Relaxed structures from a DFT study of these cases:
- an O vacancy with added Cl near the interface of orthorhombic Hf0.5Zr0.5O2(100) on amorphous SiO2
- an O vacancy near the interface of orthorhombic Hf0.5Zr0.5O2(100) on amorphous SiO2

They can include metastable forms and reference structures, such as a clean host or a free molecule. Learned potentials proposed many of the starting structures, and made any amorphous part.

A periodic cell (ClHf25O173Si37Zr25, charge +3), relaxed in HSE06:
261
Lattice="11.3069 0 0 0.0483 11.343 0 0 0 25.8547" pbc="T T T"
O 9.68 7.976 0.015
O 11.195 10.259 0.058
O 6.747 1.053 0.159
O 2.872 6.005 0.162
O 4.952 7.649 0.22
O 9.312 1.866 0.28
O 0.328 6.764 0.329
O 7.263 8.839 0.26
O 4.9 4.119 0.412
O 2.451 10.917 0.394
Zr 2.427 1.82 0.947
Zr 9.12 4.1 0.924
Hf 1.088 4.956 0.921
Hf 3.553 9.27 1.02
Zr 11.289 8.585 1.182
Hf 5.925 2.762 1.343
Zr 4.646 5.838 1.263
Zr 6.83 10.684 1.261
Hf 10.463 0.587 1.428
Hf 8.225 7.385 1.387
O 4.249 1.607 1.808
O 8.79 10.729 1.76
O 10.912 3.701 1.851
O 6.583 6.192 1.873
O 1.852 8.453 1.895
O 7.694 3.314 2.423
O 5.328 10.093 2.415
O 0.924 1.081 2.485
O 2.024 3.391 2.457
O 8.888 5.592 2.586
O 4.16 7.913 2.641
O 9.908 7.915 2.553
O 6.495 1.012 2.735
O 3.231 5.578 2.656
O 11.032 10.214 2.692
O 0.716 6.134 2.947
O 5.303 4.006 3.019
O 7.49 8.666 2.969
O 9.799 1.614 3.116
O 3.016 10.745 3.071
Zr 4.603 0.503 3.596
Zr 0.263 2.831 3.594
Zr 7.053 5.094 3.615
Zr 2.42 7.312 3.576
Zr 9.261 9.68 3.691
Hf 5.643 8.584 3.93
Hf 7.958 1.794 3.992
Hf 3.43 4.058 3.988
Hf 10.304 6.285 3.986
Hf 1.252 10.873 3.975
O 3.508 1.969 4.504
O 10.352 4.225 4.54
O 5.84 6.524 4.481
O 1.262 8.782 4.51
O 8.105 11.089 4.534
O 9.582 8.074 5.041
O 5.068 10.329 5.032
O 0.512 1.274 5.077
O 7.316 3.536 5.054
O 2.76 5.799 5.112
O 1.678 3.537 5.231
O 8.469 5.805 5.212
O 3.954 8.068 5.249
O 6.182 1.275 5.319
O 10.71 10.364 5.27
O 4.698 4.251 5.708
O 0.175 6.508 5.724
O 6.972 8.812 5.663
O 9.176 2 5.777
O 2.453 11.075 5.752
Zr 9.124 4.06 6.247
Zr 4.587 6.327 6.22
Zr 0.091 8.607 6.221
Zr 6.86 10.866 6.241
Zr 2.313 1.785 6.26
Hf 8.116 7.406 6.532
Hf 10.378 0.603 6.594
Hf 5.872 2.863 6.602
Hf 1.37 5.118 6.619
Hf 3.646 9.658 6.576
O 6.423 6.238 7.12
O 1.938 8.505 7.113
O 4.132 1.769 7.219
O 10.935 3.981 7.221
O 8.686 10.819 7.176
O 9.884 7.947 7.615
O 5.397 10.225 7.644
O 0.823 1.126 7.696
O 7.632 3.434 7.707
O 3.166 5.627 7.673
O 8.78 5.668 7.834
O 11.071 10.194 7.82
O 6.528 1.141 7.945
O 1.991 3.372 7.907
O 4.283 7.97 7.864
O 0.775 6.27 8.348
O 7.511 8.547 8.316
O 5.3 3.947 8.407
O 3.049 10.803 8.384
O 9.768 1.753 8.467
Zr 2.52 7.427 8.81
Zr 9.238 9.676 8.799
Zr 4.745 0.588 8.895
Zr 0.176 2.849 8.914
Zr 6.943 5.241 8.875
Hf 10.201 6.397 9.114
Hf 3.485 4.013 9.223
Hf 1.208 10.865 9.175
Hf 7.873 1.987 9.265
Hf 5.702 8.687 9.264
O 1.288 8.8 9.646
O 5.68 6.599 9.715
O 10.482 4.393 9.934
O 8.334 11.304 9.944
O 3.56 1.91 9.991
O 2.753 5.775 10.189
O 9.595 8.105 10.186
O 5.158 10.446 10.238
O 0.525 1.219 10.345
O 10.706 10.31 10.33
O 7.315 3.74 10.396
O 8.438 5.956 10.395
O 1.681 3.461 10.517
O 6.219 1.453 10.597
O 3.865 8.158 10.605
O 7.015 8.967 10.922
O 4.633 4.282 11.034
O 0.045 6.575 10.997
O 9.139 2.285 11.111
O 2.317 10.893 11.159
Zr 0.144 8.594 11.317
Hf 9.722 0.425 11.363
Zr 4.449 6.36 11.449
Zr 2.288 1.579 11.483
Zr 9.068 4.323 11.508
Hf 1.255 5.135 11.505
Zr 6.65 10.961 11.68
Hf 8.2 7.585 11.794
Hf 5.99 3.058 12.055
O 6.386 6.364 12.146
Hf 3.334 9.474 12.324
O 1.708 8.369 12.377
O 8.411 11.094 12.54
O 10.964 4.076 12.568
O 2.616 5.96 12.777
O 9.864 8.455 12.787
O 3.457 1.108 13.024
O 8.847 5.888 12.989
O 10.918 10.557 12.977
O 6.073 1.275 13.1
O 5.1 10.432 13.084
O 7.563 3.853 13.187
O 4.58 7.624 13.231
O 1.955 3.42 13.305
Cl 0.032 0.73 13.484
O 4.662 3.474 13.508
O 7.258 8.29 13.496
Si 6.112 7.201 13.58
Si 4.778 0.556 13.806
Si 0.469 3.909 13.956
Si 7.896 5.187 14.147
Si 10.226 9.344 14.079
O 2.711 9.884 14.208
Si 3.333 3.559 14.354
Si 2.273 6.093 14.408
O 0.756 5.415 14.466
O 6.555 6.011 14.616
O 0.257 8.872 14.77
O 11.25 2.726 14.854
O 3.244 5.007 15.071
O 2.355 7.46 15.193
Si 1.829 8.997 15.207
O 9.116 9.668 15.166
O 4.765 0.718 15.419
O 2.937 2.462 15.466
O 8.814 5.028 15.459
O 0.386 0.392 16.107
Si 11.137 1.889 16.275
Si 4.135 1.883 16.403
O 9.52 7.419 16.431
O 9.56 1.791 16.544
O 5.113 3.176 16.55
Si 9.166 8.991 16.684
O 1.721 9.582 16.718
Si 9.416 5.836 16.761
O 10.809 5.099 17.129
Si 0.523 10.547 17.235
O 0.615 2.768 17.352
O 7.52 3.137 17.383
O 10.412 9.752 17.394
O 7.746 9.162 17.451
Si 6.049 3.614 17.803
O 3.658 1.449 17.883
Si 8.743 2.242 17.872
O 8.578 5.643 18.094
Si 11.109 3.898 18.196
O 6.068 5.188 18.196
O 0.772 0.021 18.585
O 8.218 0.927 18.617
O 9.773 3.148 18.742
Si 7.04 8.95 18.936
Si 7.308 5.855 19.044
O 5.56 2.745 19.064
O 5.431 9.087 19.198
O 7.296 7.423 19.344
Si 4.235 1.875 19.369
O 0.716 4.374 19.39
O 1.327 6.928 19.725
O 7.759 10.018 19.903
Si 8.453 0.1 19.986
O 4.665 0.549 20.149
O 0.533 9.368 20.083
Si 0.293 10.944 20.061
O 10.053 11.228 20.224
O 3.289 2.702 20.401
O 7.478 5.082 20.441
Si 1.206 5.477 20.426
O 3.069 8.801 20.459
Si 1.553 8.265 20.611
Si 4.674 8.834 20.634
O 2.662 5.135 20.991
O 1.007 0.427 21.188
O 7.934 0.998 21.191
O 5.105 4.356 21.238
O 5.164 7.47 21.359
Si 3.589 3.923 21.459
Si 4.694 0.189 21.733
Si 6.602 4.642 21.725
O 0.189 5.554 21.681
O 5.092 9.969 21.714
O 1.068 7.971 22.133
O 7.248 3.304 22.327
O 3.28 0.431 22.419
Si 7.238 1.705 22.425
O 5.748 1.103 22.544
Si 1.71 0.645 22.602
O 6.507 5.809 22.842
Si 0.445 6.647 22.847
Si 5.46 7.043 22.89
O 3.387 3.661 23.052
O 1.401 2.117 23.198
O 4.094 6.689 23.666
O 10.391 6.776 23.698
O 6.169 8.242 23.743
O 1.246 10.903 23.702
O 8.096 1.381 23.77
O 1.601 6.219 23.878
Si 2.525 2.841 24.145
Si 2.826 6.938 24.66
O 3.327 1.737 25
O 2.656 8.464 25.176
Si 5.889 8.679 25.245
Si 7.94 1.884 25.267
Si 10.185 6.433 25.274
Si 1.145 11.088 25.278
O 1.879 3.565 25.508
O 10.681 4.782 25.526
O 7.452 3.384 25.645
O 5.215 10.098 25.651
O 0.599 1.209 25.813
O 8.645 5.882 25.833

A periodic cell (ClHf25O173Si37Zr25, charge +2, net moment 1 μB), relaxed in HSE06:
261
Lattice="11.3069 0 0 0.0483 11.343 0 0 0 25.8547" pbc="T T T"
O 9.682 7.978 0.021
O 11.198 10.255 0.052
O 6.745 1.058 0.167
O 2.872 6.005 0.154
O 4.95 7.653 0.231
O 9.311 1.872 0.28
O 0.333 6.768 0.325
O 7.263 8.84 0.266
O 4.899 4.124 0.411
O 2.448 10.922 0.383
Zr 2.422 1.821 0.946
Zr 9.119 4.105 0.932
Hf 1.09 4.96 0.929
Hf 3.555 9.29 1.047
Zr 11.293 8.586 1.187
Hf 5.92 2.769 1.349
Zr 4.644 5.841 1.27
Zr 6.834 10.688 1.266
Hf 10.464 0.589 1.426
Hf 8.227 7.386 1.397
O 4.248 1.605 1.795
O 10.912 3.703 1.845
O 8.792 10.732 1.756
O 6.583 6.194 1.875
O 1.855 8.451 1.897
O 7.694 3.315 2.425
O 2.022 3.394 2.45
O 5.332 10.086 2.411
O 0.929 1.081 2.468
O 8.887 5.597 2.59
O 9.912 7.916 2.558
O 6.489 1.013 2.739
O 3.224 5.577 2.652
O 4.158 7.912 2.655
O 11.033 10.217 2.687
O 0.715 6.135 2.943
O 5.304 4.014 3.014
O 7.495 8.667 2.973
O 3.02 10.737 3.037
O 9.799 1.617 3.107
Zr 4.602 0.5 3.597
Zr 0.264 2.834 3.597
Zr 7.056 5.099 3.628
Zr 2.422 7.311 3.59
Zr 9.267 9.681 3.7
Hf 5.651 8.58 3.942
Hf 7.96 1.798 3.998
Hf 3.433 4.062 3.994
Hf 10.307 6.286 3.997
Hf 1.259 10.871 3.968
O 3.513 1.973 4.479
O 10.355 4.229 4.531
O 5.845 6.523 4.483
O 1.269 8.786 4.51
O 8.113 11.092 4.532
O 0.519 1.271 5.045
O 9.585 8.079 5.05
O 5.074 10.329 5.023
O 7.317 3.541 5.054
O 2.765 5.799 5.111
O 1.686 3.537 5.228
O 8.477 5.809 5.222
O 6.196 1.277 5.325
O 3.961 8.064 5.26
O 10.718 10.365 5.262
O 4.704 4.252 5.708
O 0.189 6.516 5.718
O 6.979 8.812 5.667
O 2.475 11.078 5.72
O 9.182 2.01 5.76
Zr 4.589 6.325 6.243
Zr 0.089 8.614 6.233
Zr 2.319 1.785 6.259
Zr 9.127 4.064 6.265
Zr 6.864 10.868 6.253
Hf 10.378 0.611 6.585
Hf 5.882 2.866 6.617
Hf 1.373 5.12 6.629
Hf 8.125 7.411 6.557
Hf 3.653 9.662 6.582
O 6.431 6.241 7.127
O 1.934 8.53 7.123
O 4.144 1.765 7.193
O 10.945 3.983 7.197
O 8.687 10.829 7.179
O 0.825 1.128 7.631
O 9.894 7.952 7.632
O 5.406 10.225 7.634
O 7.642 3.431 7.715
O 3.162 5.637 7.672
O 8.788 5.675 7.846
O 11.065 10.201 7.807
O 1.995 3.376 7.913
O 4.277 7.972 7.871
O 6.536 1.146 7.959
O 0.772 6.271 8.345
O 7.521 8.561 8.323
O 9.774 1.76 8.439
O 5.298 3.957 8.405
O 3.061 10.818 8.354
Zr 2.506 7.436 8.831
Zr 9.245 9.706 8.824
Zr 4.748 0.605 8.902
Zr 0.183 2.848 8.914
Zr 6.957 5.226 8.89
Hf 10.21 6.412 9.146
Hf 1.219 10.853 9.147
Hf 3.486 4.009 9.246
Hf 7.905 1.955 9.3
Hf 5.709 8.683 9.266
O 5.699 6.597 9.717
O 1.26 8.795 9.659
O 10.456 4.381 9.912
O 3.572 1.943 9.955
O 8.339 11.294 9.978
O 0.609 1.221 10.206
O 2.755 5.784 10.196
O 9.587 8.133 10.215
O 5.16 10.444 10.218
O 10.713 10.354 10.32
O 7.329 3.716 10.408
O 8.444 5.947 10.404
O 6.21 1.449 10.607
O 1.676 3.483 10.551
O 3.871 8.159 10.591
O 6.996 8.951 10.941
O 4.64 4.287 11.038
O 0.053 6.582 10.998
O 9.175 2.249 11.136
O 2.362 10.886 11.112
Zr 4.453 6.364 11.449
Zr 0.114 8.646 11.373
Hf 9.765 0.386 11.506
Zr 2.267 1.566 11.474
Zr 9.082 4.294 11.517
Hf 1.269 5.165 11.55
Zr 6.646 10.959 11.671
Hf 8.189 7.555 11.808
Hf 5.974 3.055 12.076
O 6.38 6.333 12.159
Hf 3.334 9.477 12.302
O 1.723 8.355 12.356
O 10.961 4.115 12.57
O 8.368 11.081 12.578
O 2.673 5.974 12.787
O 9.866 8.233 12.861
O 10.806 10.318 12.876
O 3.489 1.147 12.987
O 8.817 5.836 12.994
O 6.081 1.28 13.118
O 5.093 10.439 13.074
Cl 0.347 0.986 13.189
O 7.545 3.813 13.215
O 4.589 7.632 13.225
O 1.934 3.486 13.357
O 4.647 3.505 13.531
O 7.256 8.261 13.51
Si 6.106 7.18 13.589
Si 4.776 0.562 13.797
Si 0.439 3.973 13.98
Si 10.241 9.265 14.063
Si 7.875 5.154 14.161
O 2.708 9.906 14.177
Si 3.314 3.594 14.375
O 0.754 5.512 14.407
Si 2.294 6.137 14.41
O 6.534 5.985 14.628
O 0.268 8.827 14.797
O 11.125 2.932 14.968
O 3.221 5.033 15.112
O 9.115 9.595 15.144
O 2.41 7.501 15.199
Si 1.837 9.024 15.189
O 4.743 0.718 15.414
O 2.925 2.479 15.476
O 8.792 5.026 15.48
O 0.345 0.424 16.012
Si 11.093 1.916 16.244
Si 4.12 1.884 16.398
O 9.537 7.398 16.485
O 9.527 1.753 16.569
O 5.104 3.172 16.56
Si 9.176 8.976 16.671
O 1.731 9.651 16.686
Si 9.416 5.813 16.78
O 10.804 5.067 17.151
Si 0.503 10.599 17.164
O 0.586 2.712 17.388
O 7.507 3.125 17.401
O 10.41 9.776 17.361
O 7.757 9.155 17.455
Si 6.037 3.607 17.812
O 3.65 1.446 17.882
Si 8.726 2.222 17.891
O 8.576 5.61 18.114
Si 11.096 3.86 18.212
O 6.059 5.181 18.209
O 0.736 0.066 18.528
O 8.185 0.918 18.648
O 9.751 3.128 18.768
Si 7.05 8.936 18.932
O 5.546 2.743 19.076
Si 7.306 5.84 19.052
O 5.439 9.07 19.198
O 7.302 7.409 19.344
Si 4.222 1.867 19.366
O 0.698 4.345 19.412
O 1.309 6.911 19.713
O 7.759 9.996 19.917
Si 8.455 0.077 19.997
O 0.582 9.382 20.003
Si 0.303 10.953 20.006
O 4.651 0.538 20.144
O 10.058 11.197 20.212
O 3.279 2.693 20.406
Si 1.193 5.465 20.425
O 7.469 5.077 20.456
O 3.08 8.754 20.46
Si 1.548 8.258 20.58
Si 4.684 8.812 20.633
O 2.655 5.132 20.981
O 1.014 0.417 21.155
O 7.955 0.961 21.222
O 5.094 4.351 21.248
O 5.191 7.46 21.367
Si 3.577 3.919 21.458
Si 4.683 0.177 21.727
Si 6.592 4.63 21.735
O 0.187 5.556 21.689
O 5.083 9.957 21.71
O 1.018 7.995 22.095
O 7.239 3.285 22.321
O 3.271 0.42 22.413
Si 7.235 1.686 22.431
O 5.742 1.087 22.535
Si 1.698 0.638 22.581
Si 0.434 6.67 22.838
O 6.503 5.791 22.861
Si 5.469 7.036 22.903
O 3.366 3.664 23.05
O 1.39 2.112 23.177
O 4.096 6.697 23.671
O 10.385 6.785 23.699
O 1.231 10.903 23.688
O 8.085 1.376 23.781
O 6.177 8.235 23.755
O 1.605 6.265 23.859
Si 2.505 2.836 24.139
Si 2.829 6.956 24.666
O 3.31 1.733 24.987
O 2.665 8.479 25.185
Si 7.936 1.89 25.276
Si 10.186 6.437 25.277
Si 5.887 8.68 25.256
Si 1.142 11.088 25.268
O 1.867 3.565 25.5
O 10.681 4.789 25.526
O 7.45 3.39 25.647
O 5.217 10.102 25.653
O 0.593 1.209 25.799
O 8.645 5.886 25.835

A periodic cell (Hf25O174Si37Zr25), relaxed in r2SCAN:
261
Lattice="11.3069 0 0 0.0483 11.343 0 0 0 25.8547" pbc="T T T"
O 11.172 10.278 0.015
O 6.721 1.079 0.13
O 2.864 6.015 0.131
O 4.935 7.665 0.22
O 7.257 8.852 0.242
O 9.3 1.889 0.262
O 0.338 6.789 0.286
O 4.874 4.129 0.366
O 2.431 10.926 0.351
Zr 2.409 1.848 0.938
Zr 9.104 4.129 0.922
Hf 1.088 4.983 0.922
Hf 3.548 9.314 1.044
Zr 11.286 8.613 1.169
Hf 5.904 2.79 1.326
Zr 4.635 5.846 1.271
Zr 6.825 10.709 1.25
Hf 10.457 0.619 1.416
Hf 8.223 7.408 1.381
O 8.79 10.749 1.717
O 4.246 1.61 1.753
O 10.909 3.701 1.803
O 6.587 6.206 1.83
O 1.856 8.454 1.852
O 0.929 1.103 2.439
O 7.678 3.334 2.397
O 2.018 3.426 2.417
O 5.314 10.098 2.384
O 9.903 7.94 2.539
O 3.189 5.6 2.631
O 8.887 5.623 2.567
O 6.477 1.039 2.712
O 4.15 7.934 2.651
O 11.032 10.247 2.666
O 0.688 6.144 2.912
O 5.278 4.052 2.971
O 7.477 8.681 2.951
O 3.005 10.741 3
O 9.778 1.635 3.083
Zr 4.595 0.527 3.598
Zr 0.253 2.872 3.597
Zr 7.051 5.136 3.629
Zr 2.411 7.345 3.602
Zr 9.259 9.713 3.703
Hf 5.643 8.607 3.948
Hf 7.942 1.83 3.991
Hf 3.421 4.101 3.995
Hf 10.297 6.321 4
Hf 1.254 10.901 3.961
O 3.484 2.008 4.425
O 5.819 6.548 4.447
O 10.324 4.26 4.494
O 1.241 8.815 4.478
O 8.077 11.119 4.492
O 0.5 1.301 5.009
O 7.289 3.575 5.034
O 9.563 8.113 5.04
O 5.057 10.358 5.013
O 2.747 5.834 5.093
O 1.668 3.582 5.209
O 8.461 5.851 5.216
O 10.711 10.402 5.246
O 6.165 1.319 5.296
O 3.946 8.101 5.266
O 9.159 2.036 5.729
O 4.679 4.274 5.694
O 0.181 6.548 5.701
O 6.953 8.831 5.662
O 2.474 11.103 5.696
Zr 2.311 1.828 6.261
Zr 9.101 4.104 6.282
Zr 4.566 6.363 6.275
Zr 0.068 8.66 6.257
Zr 6.837 10.918 6.276
Hf 10.361 0.65 6.581
Hf 5.867 2.896 6.632
Hf 1.367 5.165 6.641
Hf 8.107 7.456 6.584
Hf 3.651 9.705 6.608
O 6.42 6.257 7.113
O 1.926 8.571 7.107
O 8.677 10.845 7.119
O 4.129 1.785 7.166
O 10.937 4.012 7.157
O 0.822 1.164 7.58
O 9.88 7.99 7.624
O 5.402 10.254 7.648
O 7.628 3.461 7.703
O 3.136 5.7 7.654
O 11.034 10.255 7.813
O 6.505 1.201 7.93
O 1.994 3.426 7.902
O 8.781 5.713 7.855
O 4.268 8.017 7.898
O 0.75 6.308 8.34
O 7.49 8.564 8.338
O 9.755 1.777 8.384
O 5.269 3.982 8.41
O 3.049 10.839 8.36
Zr 0.186 2.891 8.908
Zr 6.942 5.26 8.918
Zr 2.488 7.482 8.865
Zr 9.191 9.797 8.884
Zr 4.727 0.66 8.969
Hf 1.204 10.888 9.142
Hf 10.19 6.514 9.163
Hf 7.92 1.93 9.309
Hf 3.479 3.967 9.323
Hf 5.691 8.724 9.325
O 1.195 8.829 9.63
O 5.679 6.625 9.736
O 8.116 11.254 9.833
O 10.492 4.459 9.904
O 3.531 1.976 9.953
O 0.586 1.264 10.108
O 2.757 5.814 10.196
O 9.561 8.218 10.227
O 5.124 10.484 10.265
O 7.331 3.736 10.399
O 8.452 5.985 10.411
O 10.664 10.481 10.359
O 1.637 3.517 10.549
O 6.199 1.496 10.608
O 3.88 8.215 10.644
O 11.324 6.684 10.984
O 6.984 8.935 10.998
O 9.216 2.255 11.062
O 4.638 4.299 11.083
O 2.171 10.874 11.126
Zr 0.102 8.788 11.436
Zr 9.1 4.288 11.49
Hf 1.196 5.237 11.475
Zr 4.42 6.394 11.51
Hf 10.17 0.566 11.739
Zr 2.036 1.597 11.682
Zr 6.781 10.977 11.672
Hf 8.205 7.551 11.861
Hf 5.989 3.032 12.064
O 6.387 6.278 12.172
O 1.768 8.376 12.317
Hf 3.287 9.637 12.306
O 8.51 11.223 12.505
O 0.363 1.489 12.637
O 10.998 4.186 12.554
O 2.557 5.941 12.807
O 9.864 8.206 12.873
O 3.452 0.86 12.991
O 8.827 5.786 13.006
O 10.954 10.352 12.979
O 6.079 1.23 13.1
O 5.196 10.316 13.11
O 7.588 3.724 13.22
O 2.005 3.378 13.361
O 4.581 7.456 13.356
O 4.66 3.35 13.537
Si 6.121 7.062 13.64
O 7.262 8.164 13.59
Si 4.813 0.444 13.782
Si 0.478 3.822 13.923
Si 10.291 9.297 14.02
Si 7.921 5.059 14.166
O 2.718 9.822 14.236
Si 3.346 3.524 14.388
Si 2.272 6.033 14.451
O 0.796 5.293 14.571
O 6.572 5.853 14.661
O 11.066 2.764 14.836
O 0.247 8.718 14.832
O 3.321 4.983 15.083
O 9.14 9.596 15.116
Si 1.816 8.925 15.206
O 2.37 7.394 15.255
O 4.783 0.645 15.411
O 2.95 2.422 15.507
O 8.85 4.927 15.485
O 0.364 0.32 15.931
Si 11.105 1.815 16.138
Si 4.16 1.805 16.386
O 9.553 1.637 16.55
O 9.515 7.35 16.463
O 5.155 3.092 16.561
Si 9.176 8.942 16.614
O 1.718 9.561 16.718
Si 9.455 5.761 16.759
Si 0.491 10.537 17.125
O 10.855 5.048 17.155
O 0.609 2.66 17.262
O 7.564 3.062 17.404
O 7.752 9.126 17.414
O 10.392 9.729 17.366
Si 6.089 3.535 17.804
O 3.694 1.381 17.886
Si 8.783 2.143 17.869
Si 11.158 3.789 18.144
O 8.623 5.543 18.106
O 6.097 5.111 18.202
O 0.693 0.064 18.475
O 8.225 0.856 18.649
O 9.826 3.047 18.732
Si 7.072 8.891 18.893
Si 7.346 5.786 19.028
O 5.604 2.676 19.085
O 5.462 9.036 19.186
O 7.321 7.36 19.3
Si 4.265 1.815 19.363
O 0.764 4.264 19.362
O 1.311 6.866 19.667
O 0.646 9.369 19.942
O 7.793 9.927 19.903
Si 8.481 0.012 19.997
Si 0.326 10.935 19.966
O 4.679 0.484 20.151
O 10.083 11.138 20.254
O 3.32 2.655 20.398
Si 1.207 5.411 20.377
O 3.113 8.681 20.445
O 7.513 5.053 20.453
Si 1.567 8.215 20.534
Si 4.716 8.763 20.623
O 2.674 5.107 20.949
O 1.06 0.414 21.098
O 7.946 0.891 21.217
O 5.117 4.352 21.2
O 5.241 7.412 21.35
Si 3.605 3.901 21.435
O 0.199 5.511 21.646
Si 4.696 0.127 21.736
Si 6.612 4.604 21.715
O 5.097 9.905 21.715
O 1.008 7.965 22.041
O 7.237 3.24 22.286
O 3.28 0.373 22.411
Si 7.241 1.642 22.422
Si 1.708 0.64 22.547
O 5.748 1.043 22.552
Si 0.439 6.636 22.798
O 6.52 5.746 22.863
Si 5.489 7 22.9
O 3.411 3.664 23.031
O 1.42 2.13 23.116
O 4.101 6.673 23.645
O 10.389 6.774 23.655
O 6.189 8.205 23.748
O 1.199 10.926 23.653
O 8.104 1.363 23.769
O 1.616 6.245 23.817
Si 2.518 2.848 24.116
Si 2.827 6.958 24.641
O 3.308 1.73 24.956
O 2.665 8.488 25.134
Si 10.184 6.452 25.248
Si 5.877 8.684 25.242
Si 1.123 11.108 25.241
Si 7.927 1.905 25.258
O 1.867 3.591 25.46
O 10.681 4.805 25.496
O 7.437 3.411 25.601
O 5.204 10.114 25.608
O 0.581 1.236 25.762
O 8.635 5.908 25.797
O 9.677 7.996 25.837
